Relaxed structures: P63/mmc Ti2GaN(0001) on 4H SiC(0001)A

4 cells of Ti2GaN(0001) on 4 of SiC(0001)A, with [1-210] along [11-20]; the film is strained by +2.7% and +2.7% in the plane and −1.5% along its normal. The learned potential PET-MAD placed the film on the substrate, for up to three pairs of terminations. DFT then relaxed up to 6 Å on each side of the interface, with the rest of the substrate held and the rest of the film rigid, and the same atoms of each slab alone.

The interface (40 C, 8 Ga, 8 N, 40 Si and 16 Ti atoms), relaxed in r2SCAN+rVV10:
112
Lattice="6.1479 0 0 -3.074 5.3243 0 0 0 50.4" pbc="T T F"
Si 3.072 1.773 6.852
C 1.629 0.942 7.78
C 4.512 0.941 7.778
C 3.071 3.441 7.775
C -0.004 3.549 7.913
Si 3.071 5.324 8.124
Si -1.455 2.71 8.472
Si 1.448 2.712 8.471
Si -0.003 5.225 8.472
C 3.073 5.324 10.179
C 1.545 2.656 10.35
C 4.6 2.656 10.349
C 3.073 0.009 10.351
Si -0.001 1.761 10.916
Si 3.073 1.773 10.95
Si -1.55 4.443 10.916
Si 1.548 4.443 10.917
C 0 1.775 12.819
C 3.074 1.775 12.819
C -1.537 4.437 12.819
C 1.537 4.437 12.819
Si 0 0 13.442
Si 3.074 0 13.442
Si -1.537 2.662 13.442
Si 1.537 2.662 13.442
C 0 0 15.328
C 3.074 0 15.328
C -1.537 2.662 15.328
C 1.537 2.662 15.328
Si 1.537 0.887 15.958
Si 4.611 0.887 15.958
Si 0 3.549 15.958
Si 3.074 3.549 15.958
C 1.537 0.887 17.85
C 4.611 0.887 17.85
C 0 3.549 17.85
C 3.074 3.549 17.85
Si 0 0 18.474
Si 3.074 0 18.474
Si -1.537 2.662 18.474
Si 1.537 2.662 18.474
C 0 0 20.359
C 3.074 0 20.359
C -1.537 2.662 20.359
C 1.537 2.662 20.359
Si 0 1.775 20.99
Si 3.074 1.775 20.99
Si -1.537 4.437 20.99
Si 1.537 4.437 20.99
C 0 1.775 22.882
C 3.074 1.775 22.882
C -1.537 4.437 22.882
C 1.537 4.437 22.882
Si 0 0 23.505
Si 3.074 0 23.505
Si -1.537 2.662 23.505
Si 1.537 2.662 23.505
C 0 0 25.391
C 3.074 0 25.391
C -1.537 2.662 25.391
C 1.537 2.662 25.391
Si 1.537 0.887 26.041
Si 4.611 0.88 26.015
Si 0.006 3.553 26.015
Si 3.068 3.553 26.015
C 1.538 0.888 27.942
C 4.611 0.879 27.905
C 0.007 3.554 27.905
C 3.067 3.554 27.905
Si -1.537 2.662 28.453
Si 1.537 2.684 28.574
Si 0.019 5.314 28.574
Si 3.055 5.314 28.574
C -1.537 2.662 30.33
C 1.537 2.682 30.452
C 0.017 5.314 30.453
C 3.056 5.315 30.452
Si 0.012 1.768 30.818
Si 3.062 1.769 30.818
Si -1.538 4.45 30.818
Ti 0.017 0.008 32.648
Ti 3.06 0.008 32.645
Ti 1.538 2.644 32.648
Ti -1.537 2.662 32.722
N 1.534 0.889 33.825
N 4.609 0.883 33.825
N 0.003 3.553 33.825
N 3.07 3.552 33.826
Ti -0.005 1.777 34.933
Ti 3.069 1.774 34.933
Ti -1.54 4.441 34.933
Ti 1.534 4.439 34.898
Ga 0.003 0 37.057
Ga 3.076 0 37.057
Ga -1.534 2.662 37.057
Ga 1.54 2.662 37.057
Ti -0.001 1.769 39.172
Ti 3.073 1.769 39.172
Ti -1.538 4.431 39.172
Ti 1.536 4.431 39.172
N 1.536 0.882 40.293
N 4.61 0.882 40.293
N -0.001 3.545 40.293
N 3.073 3.545 40.293
Ti 1.538 2.657 41.417
Ti 4.612 2.657 41.417
Ti 0.001 5.319 41.417
Ti 3.075 5.319 41.417
Ga 0.003 1.771 43.547
Ga 3.077 1.771 43.547
Ga -1.534 4.433 43.547
Ga 1.54 4.433 43.547

The strained slab of P63/mmc Ti2GaN(0001) alone (8 Ga, 8 N and 16 Ti atoms), relaxed in r2SCAN+rVV10:
32
Lattice="6.1479 0 0 -3.074 5.3243 0 0 0 24" pbc="T T F"
Ti -1.534 2.659 6.569
Ti 1.54 2.658 6.569
Ti -3.071 5.321 6.569
Ti 0.003 5.321 6.569
N 1.534 0.887 7.662
N 4.608 0.887 7.662
N -0.003 3.549 7.662
N 3.071 3.549 7.662
Ti -0.005 1.776 8.787
Ti 3.069 1.776 8.787
Ti -1.542 4.438 8.786
Ti 1.532 4.438 8.787
Ga 3.073 0.001 10.918
Ga 6.147 0.001 10.918
Ga 1.536 2.663 10.918
Ga 4.61 2.663 10.918
Ti -0.005 1.77 13.032
Ti 3.069 1.77 13.032
Ti -1.542 4.432 13.032
Ti 1.532 4.432 13.032
N 1.532 0.883 14.153
N 4.606 0.883 14.153
N -0.005 3.545 14.153
N 3.069 3.545 14.153
Ti 1.534 2.658 15.277
Ti 4.608 2.658 15.277
Ti -0.003 5.32 15.277
Ti 3.071 5.32 15.277
Ga 0 1.772 17.408
Ga 3.074 1.772 17.408
Ga -1.538 4.434 17.408
Ga 1.537 4.434 17.408

The interface (40 C, 8 Ga, 8 N, 40 Si and 16 Ti atoms), relaxed in r2SCAN+rVV10:
112
Lattice="6.1479 0 0 -3.074 5.3243 0 0 0 50.4" pbc="T T F"
C 1.532 0.915 6.959
C 0.015 3.538 6.97
C 3.045 3.537 6.965
Si 1.531 2.664 7.39
Si -1.545 2.845 7.465
Si -2.903 5.225 7.474
Si -0.171 5.233 7.467
C 3.09 0.01 9.374
C 6.129 0.01 9.376
C 4.609 2.639 9.375
C 1.536 2.662 9.381
Si 0.011 1.781 9.982
Si 3.061 1.78 9.982
Si -1.537 4.435 9.984
Si 1.536 4.423 9.981
C 0 1.775 11.878
C 3.074 1.775 11.878
C -1.537 4.437 11.878
C 1.537 4.437 11.878
Si 0 0 12.501
Si 3.074 0 12.501
Si -1.537 2.662 12.501
Si 1.537 2.662 12.501
C 0 0 14.386
C 3.074 0 14.386
C -1.537 2.662 14.386
C 1.537 2.662 14.386
Si 1.537 0.887 15.017
Si 4.611 0.887 15.017
Si 0 3.549 15.017
Si 3.074 3.549 15.017
C 1.537 0.887 16.909
C 4.611 0.887 16.909
C 0 3.549 16.909
C 3.074 3.549 16.909
Si 0 0 17.532
Si 3.074 0 17.532
Si -1.537 2.662 17.532
Si 1.537 2.662 17.532
C 0 0 19.418
C 3.074 0 19.418
C -1.537 2.662 19.418
C 1.537 2.662 19.418
Si 0 1.775 20.049
Si 3.074 1.775 20.049
Si -1.537 4.437 20.049
Si 1.537 4.437 20.049
C 0 1.775 21.941
C 3.074 1.775 21.941
C -1.537 4.437 21.941
C 1.537 4.437 21.941
Si 0 0 22.564
Si 3.074 0 22.564
Si -1.537 2.662 22.564
Si 1.537 2.662 22.564
C 0 0 24.449
C 3.074 0 24.449
C -1.537 2.662 24.449
C 1.537 2.662 24.449
Si 1.537 0.887 25.08
Si 4.611 0.887 25.08
Si 0 3.549 25.08
Si 3.074 3.549 25.08
C 3.074 3.55 26.941
C 1.542 0.885 26.989
C 4.606 0.885 26.989
C 0 3.556 26.989
Si 3.074 0.001 27.639
Si 1.556 2.673 27.581
Si 4.593 2.673 27.582
Si 3.074 5.303 27.581
C 1.561 2.677 29.454
C 4.587 2.677 29.455
C 3.074 5.297 29.454
C 3.073 0.001 29.588
Si 0 1.775 29.935
Si 3.073 1.799 30.197
Si -1.558 4.427 30.198
Si 1.556 4.427 30.194
C 0.006 1.773 31.679
Ti 0.006 5.323 32.618
Ti -0.002 0.046 32.659
Ti -1.497 2.641 32.664
Ti 1.497 2.644 32.66
N 1.551 0.881 33.805
N 4.595 0.883 33.802
N 3.078 3.549 33.817
N -0.003 3.568 33.802
Ti -0.005 1.779 34.937
Ti 3.072 1.776 34.903
Ti -1.537 4.441 34.903
Ti 1.532 4.442 34.902
Ga 0.004 0.002 37.04
Ga 3.078 0.002 37.04
Ga -1.533 2.664 37.04
Ga 1.541 2.664 37.04
Ti 0 1.771 39.154
Ti 3.074 1.771 39.154
Ti -1.537 4.433 39.154
Ti 1.537 4.433 39.154
N 1.537 0.884 40.275
N 4.611 0.884 40.275
N 0 3.546 40.275
N 3.074 3.546 40.275
Ti -1.535 2.659 41.399
Ti 1.539 2.659 41.399
Ti -3.072 5.321 41.399
Ti 0.002 5.321 41.399
Ga 0.005 1.773 43.53
Ga 3.079 1.773 43.53
Ga -1.532 4.435 43.53
Ga 1.542 4.435 43.53

The interface (40 C, 8 Ga, 8 N, 40 Si and 16 Ti atoms), relaxed in r2SCAN+rVV10:
112
Lattice="6.1479 0 0 -3.074 5.3243 0 0 0 50.4" pbc="T T F"
C 0.018 0.01 6.959
C 3.049 0.013 6.964
C 1.536 2.64 6.967
Si 1.532 0.888 7.396
Si 4.608 0.702 7.468
Si 0.149 3.639 7.465
Si 2.921 3.638 7.464
C 1.536 0.887 9.383
C 4.61 0.903 9.377
C -0.016 3.542 9.377
C 3.088 3.54 9.377
Si 0.014 0.008 9.961
Si 3.058 0.009 9.963
Si 1.536 2.645 9.962
Si 4.611 2.661 9.971
C 0 0 11.861
C 3.074 0 11.861
C -1.537 2.662 11.861
C 1.537 2.662 11.861
Si 0 1.775 12.492
Si 3.074 1.775 12.492
Si -1.537 4.437 12.492
Si 1.537 4.437 12.492
C 0 1.775 14.384
C 3.074 1.775 14.384
C -1.537 4.437 14.384
C 1.537 4.437 14.384
Si 0 0 15.007
Si 3.074 0 15.007
Si -1.537 2.662 15.007
Si 1.537 2.662 15.007
C 0 0 16.892
C 3.074 0 16.892
C -1.537 2.662 16.892
C 1.537 2.662 16.892
Si 1.537 0.887 17.523
Si 4.611 0.887 17.523
Si 0 3.549 17.523
Si 3.074 3.549 17.523
C 1.537 0.887 19.415
C 4.611 0.887 19.415
C 0 3.549 19.415
C 3.074 3.549 19.415
Si 0 0 20.038
Si 3.074 0 20.038
Si -1.537 2.662 20.038
Si 1.537 2.662 20.038
C 0 0 21.924
C 3.074 0 21.924
C -1.537 2.662 21.924
C 1.537 2.662 21.924
Si 0 1.775 22.555
Si 3.074 1.775 22.555
Si -1.537 4.437 22.555
Si 1.537 4.437 22.555
C 0 1.775 24.447
C 3.074 1.775 24.447
C -1.537 4.437 24.447
C 1.537 4.437 24.447
Si 0 0 25.07
Si 3.074 0 25.07
Si -1.537 2.662 25.07
Si 1.537 2.662 25.07
C 3.081 0.005 26.957
C 6.14 0.005 26.957
C 1.537 2.663 26.972
C 4.611 2.654 26.957
Si 1.536 0.868 27.574
Si 4.61 0.888 27.619
Si -0.018 3.56 27.575
Si 3.091 3.561 27.574
C 1.536 0.86 29.455
C -0.025 3.565 29.456
C 3.097 3.565 29.455
C 4.609 0.889 29.576
Si 1.536 2.663 29.926
Si -1.538 2.685 30.195
Si -3.057 5.315 30.192
Si -0.02 5.315 30.196
C 1.541 2.661 31.673
Ti 4.616 0.886 32.616
Ti 1.533 0.935 32.65
Ti 0.04 3.528 32.656
Ti 3.032 3.531 32.651
N -0.017 1.771 33.796
N 3.086 1.769 33.799
N -1.534 4.437 33.81
N 1.533 4.455 33.796
Ti 3.072 0.004 34.895
Ti 6.142 0.005 34.895
Ti 1.531 2.667 34.93
Ti 4.607 2.664 34.895
Ga 1.539 0.889 37.033
Ga 4.613 0.889 37.033
Ga 0.002 3.552 37.033
Ga 3.076 3.552 37.033
Ti 1.536 2.659 39.148
Ti 4.61 2.659 39.148
Ti -0.001 5.321 39.148
Ti 3.073 5.321 39.148
N -0.002 1.772 40.269
N 3.072 1.772 40.269
N -1.539 4.434 40.269
N 1.536 4.434 40.269
Ti 1.537 0.884 41.392
Ti 4.611 0.884 41.392
Ti 0 3.547 41.392
Ti 3.074 3.547 41.392
Ga -1.534 2.661 43.523
Ga 1.54 2.661 43.523
Ga -3.071 5.323 43.523
Ga 0.003 5.323 43.523
